Relaxed crystal structures

Sr3WO6 (Cc), relaxed in HSE06:
{"group": "Cc", "cell": {"a": 10.069, "b": 17.69, "c": 10.179, "beta": 108.58}, "sites": [["Sr", "4a", 0, 0.068, 0], ["Sr", "4a", 0.0605, 0.2592, 0.8728], ["Sr", "4a", 0.0691, 0.1035, 0.384], ["Sr", "4a", 0.0976, 0.4259, 0.4014], ["Sr", "4a", 0.328, 0.4065, 0.1256], ["Sr", "4a", 0.334, 0.2648, 0.6065], ["Sr", "4a", 0.3398, 0.0916, 0.1852], ["Sr", "4a", 0.4193, 0.223, 0.9698], ["Sr", "4a", 0.4355, 0.0763, 0.5445], ["W", "4a", 0.2033, 0.0845, 0.7511], ["W", "4a", 0.2059, 0.4177, 0.7565], ["W", "4a", 0.2119, 0.2539, 0.2614], ["O", "4a", 0.0441, 0.3817, 0.6119], ["O", "4a", 0.0504, 0.0239, 0.7612], ["O", "4a", 0.078, 0.1545, 0.6284], ["O", "4a", 0.0916, 0.415, 0.8765], ["O", "4a", 0.0935, 0.1702, 0.1747], ["O", "4a", 0.1064, 0.3162, 0.1227], ["O", "4a", 0.1195, 0.2713, 0.3928], ["O", "4a", 0.15, 0.4809, 0.1999], ["O", "4a", 0.2011, 0.1374, 0.9145], ["O", "4a", 0.2063, 0.0269, 0.5848], ["O", "4a", 0.2726, 0.3162, 0.8162], ["O", "4a", 0.3084, 0.4125, 0.6287], ["O", "4a", 0.3203, 0.1756, 0.3939], ["O", "4a", 0.3443, 0.3318, 0.36], ["O", "4a", 0.3403, 0.0122, 0.8526], ["O", "4a", 0.3444, 0.2361, 0.1675], ["O", "4a", 0.3549, 0.4574, 0.908], ["O", "4a", 0.3643, 0.1431, 0.7425]]}
